Relaxed point defects in CuAlMgBeS4 (I-4)

Each is one defect in a periodic cell, named by the atoms that it adds and removes. Nearby atoms may have rearranged, and its site needn't be the most stable one. Unless it was free, the lattice is the bulk crystal's, which may come from another functional.

Ni in place of one Cu atom (Al6Be6Cu5Mg6NiS24, charge +1, atomic moments summing to 1.8 μB), loosely relaxed in r2SCAN:
48
Lattice="2.6654 -7.9961 -5.1393 2.6654 7.9961 -5.1393 7.9961 -2.6654 5.1393" pbc="T T T"
Ni 5.326 0.002 -10.144
Mg 5.341 -2.697 -7.707
Be 8.015 -0.019 -7.697
S 6.752 -1.171 -6.454
S 3.899 1.173 -6.46
S 3.881 -4.139 -6.435
Al 5.379 -5.27 -5.191
Cu 7.984 -2.658 -5.163
Al 5.322 0.002 -5.146
Al 10.65 0.018 -5.109
Al 5.337 5.322 -5.109
S 4.196 -6.713 -3.871
S 11.79 -3.946 -3.876
S 4.151 -1.436 -3.854
S 9.474 -1.441 -3.866
S 6.509 1.436 -3.868
S 4.148 3.879 -3.862
S 6.512 -3.876 -3.847
Mg 2.653 -5.291 -2.552
Mg 7.999 -5.316 -2.582
Be 5.333 -2.648 -2.574
Be 10.632 -2.646 -2.568
Mg 2.686 0.009 -2.584
Mg 7.975 -0.015 -2.588
Be 5.332 2.653 -2.587
Be 10.623 2.666 -2.567
Mg 7.978 5.31 -2.569
S 9.465 -9.209 -1.252
S 6.574 -6.815 -1.299
S 4.095 -3.819 -1.296
S 9.431 -3.838 -1.299
S 6.555 -1.487 -1.289
S 1.191 -1.445 -1.252
S 4.115 1.486 -1.297
S 9.427 1.462 -1.307
S 6.542 3.829 -1.295
Cu 5.326 -5.324 -0.015
Cu 10.657 -5.312 -0.002
Al 7.993 -2.661 -0.007
Cu 5.331 0 -0.002
Cu 10.663 -0.017 -0.013
Al 7.946 2.591 -0.047
S 9.171 -6.532 1.297
S 6.812 -4.094 1.288
S 3.849 -1.225 1.299
S 9.182 -1.238 1.291
S 6.81 1.204 1.311
Be 8.026 -0.009 2.566

Ni in place of one Cu atom (Al6Be6Cu5Mg6NiS24, charge +3, atomic moments summing to 3.5 μB), relaxed in r2SCAN:
48
Lattice="2.6654 -7.9961 -5.1393 2.6654 7.9961 -5.1393 7.9961 -2.6654 5.1393" pbc="T T T"
Mg 5.346 -2.675 -7.722
Be 7.983 -0.018 -7.711
Mg 5.316 2.672 -7.71
S 3.89 -4.141 -6.44
S 6.765 -1.182 -6.433
S 3.89 1.187 -6.411
Al 5.323 -5.336 -5.171
Cu 7.965 -2.674 -5.138
Al 5.334 0.003 -5.141
Al 10.609 0.025 -5.106
Cu 2.662 2.667 -5.131
Cu 7.996 2.657 -5.125
S 4.106 -6.799 -3.895
S 6.494 -3.917 -3.858
S 11.878 -3.849 -3.874
S 4.155 -1.449 -3.878
S 6.517 1.436 -3.853
S 4.172 3.881 -3.864
S 9.453 -1.446 -3.844
Mg 7.995 -5.33 -2.562
Be 5.327 -2.673 -2.577
Be 10.661 -2.635 -2.557
Mg 2.696 0 -2.598
Be 5.336 2.664 -2.566
Be 10.647 2.657 -2.568
Mg 7.971 5.333 -2.56
Mg 7.985 0.006 -2.544
S 9.395 -9.129 -1.269
S 6.522 -6.813 -1.289
S 4.12 -3.867 -1.298
S 9.439 -3.828 -1.287
S 1.273 -1.512 -1.279
S 6.546 -1.502 -1.274
S 4.11 1.477 -1.293
S 9.44 1.497 -1.276
S 6.543 3.843 -1.267
Cu 10.639 -5.322 -0.013
Al 2.713 -2.691 0.012
Al 7.987 -2.67 0.02
Cu 5.35 0.001 -0.004
Al 7.998 2.676 -0.004
S 9.159 -6.546 1.287
S 6.808 -4.099 1.314
S 3.859 -1.216 1.282
S 9.168 -1.234 1.3
S 6.831 1.243 1.293
Be 8.013 0.023 2.559
Ni 7.991 -2.666 5.013

Ni in place of one Cu atom (Al6Be6Cu5Mg6NiS24, atomic moments summing to 1 μB), relaxed in r2SCAN:
48
Lattice="2.6654 -7.9961 -5.1393 2.6654 7.9961 -5.1393 7.9961 -2.6654 5.1393" pbc="T T T"
Mg 5.327 -2.656 -7.763
S 6.753 -1.172 -6.464
S 3.892 1.175 -6.461
S 3.905 -4.131 -6.448
Al 5.349 -5.311 -5.167
Cu 7.988 -2.654 -5.168
Al 5.319 -0.002 -5.16
Al 5.35 5.296 -5.138
S 4.171 -6.77 -3.906
S 6.514 -3.882 -3.863
S 11.817 -3.891 -3.9
S 4.15 -1.431 -3.851
S 9.469 -1.427 -3.868
S 6.506 1.427 -3.868
S 4.153 3.87 -3.86
Be 5.337 -8.002 -2.597
Mg 2.672 -5.345 -2.613
Mg 7.993 -5.325 -2.584
Be 5.331 -2.668 -2.58
Be 10.647 -2.661 -2.598
Mg 7.978 -0.011 -2.579
Be 5.329 2.648 -2.587
Mg 2.658 -0.016 -2.547
Be 10.657 2.657 -2.547
Mg 8.013 5.33 -2.532
S 9.44 -9.153 -1.251
S 6.552 -6.81 -1.31
S 4.105 -3.859 -1.316
S 9.429 -3.839 -1.304
S 6.558 -1.501 -1.289
S 4.112 1.482 -1.299
S 9.42 1.466 -1.296
S 6.547 3.827 -1.304
S 1.229 -1.506 -1.246
Al 7.98 -7.971 0
Cu 5.336 -5.323 0.003
Cu 10.66 -5.321 -0.001
Al 7.997 -2.673 0.004
Cu 5.327 -0.012 0.003
Cu 10.652 -0.025 0
Al 7.976 2.643 -0.017
S 9.169 -6.545 1.293
S 6.82 -4.102 1.305
S 3.856 -1.256 1.299
S 9.171 -1.243 1.308
S 6.811 1.217 1.293
Be 8.002 0.006 2.58
Ni 7.995 -2.666 5.138

Ni in place of one Cu atom (Al12Be12Cu11Mg12NiS48, charge -1), relaxed in r2SCAN:
96
Lattice="-7.9961 -7.9961 -5.1393 7.9961 -7.9961 -5.1393 5.3307 -5.3307 10.2786" pbc="T T T"
S 1.467 -14.826 -9.03
Mg 0.006 -13.385 -7.777
S 1.424 -11.858 -6.456
S 1.444 -17.174 -6.425
S -3.894 -11.833 -6.426
Al 0.009 -10.675 -5.155
Al 0.009 -15.992 -5.149
Cu 2.67 -13.32 -5.148
Al 5.357 -10.624 -5.121
Cu -2.668 -7.998 -5.141
Cu 2.675 -7.998 -5.141
S 4.163 -12.097 -3.855
S -4.157 -9.232 -3.856
S 1.177 -9.231 -3.856
S 6.537 -9.169 -3.891
S -1.177 -6.764 -3.852
S 4.161 -6.761 -3.855
S 4.162 -17.431 -3.844
S 1.187 -14.558 -3.848
S -1.172 -12.099 -3.849
Mg 2.673 -16.002 -2.564
Be 0.008 -13.328 -2.572
Be 5.339 -13.318 -2.57
Mg -2.671 -10.66 -2.579
Mg 2.681 -10.662 -2.582
Mg 7.993 -10.607 -2.628
Be -5.347 -7.987 -2.594
Be 0.002 -7.995 -2.574
Be 5.357 -8.008 -2.598
Mg -2.669 -5.32 -2.564
Mg 2.681 -5.324 -2.578
S 4.161 -19.861 -1.253
S -1.223 -14.503 -1.293
S 4.105 -14.498 -1.289
S 1.24 -12.147 -1.294
S 6.585 -12.136 -1.306
S -1.229 -9.171 -1.294
S 4.108 -9.173 -1.298
S -4.1 -6.821 -1.298
S 1.236 -6.818 -1.296
S 6.563 -6.821 -1.288
S -1.234 -3.839 -1.286
Ni 5.325 -21.312 0.005
Al 2.709 -18.682 -0.02
Cu 0.006 -15.992 0.004
Cu 5.332 -15.995 0
Al -2.661 -13.327 0.008
Al 2.662 -13.332 0.009
Al 8.008 -13.313 0.002
Cu 0.001 -10.661 -0.003
Cu 5.34 -10.662 -0.008
Cu 10.664 -10.664 0.009
Al -2.671 -7.994 0
Al 2.673 -7.998 -0.007
Cu 0 -5.327 -0.001
Cu 5.332 -5.331 -0.004
Al 2.629 -2.643 -0.023
S 3.843 -17.22 1.293
S 6.825 -14.759 1.283
S 1.474 -14.747 1.308
S -1.483 -11.889 1.286
S 3.847 -11.888 1.287
S 9.196 -11.907 1.312
S 1.491 -9.429 1.289
S 6.831 -9.436 1.29
S -1.482 -6.566 1.293
S 3.844 -6.562 1.292
S 1.489 -4.101 1.292
Be 2.662 -15.994 2.567
Be 8.001 -16 2.565
Mg -0.053 -13.336 2.628
Mg 5.337 -13.329 2.566
Mg 10.718 -13.325 2.63
Be -2.673 -10.684 2.595
Be 2.664 -10.666 2.571
Be 8.013 -10.665 2.573
Mg -0.002 -8.004 2.585
Mg 5.342 -7.998 2.565
Be 2.664 -5.326 2.568
S 3.9 -14.817 3.846
S 9.227 -14.821 3.842
S 1.438 -11.84 3.843
S 6.769 -11.839 3.848
S 3.901 -9.486 3.844
S 1.44 -6.506 3.849
S 3.9 -4.156 3.849
S -1.429 -9.491 3.855
S 9.233 -9.488 3.855
Al 5.339 -10.656 5.143
Cu 2.667 -7.998 5.141
Al -0.021 -10.701 5.161
S 1.176 -9.231 6.421
S 6.509 -9.221 6.435
S 4.157 -6.77 6.426
Be 5.344 -7.977 7.736
S 6.503 -6.795 9.03
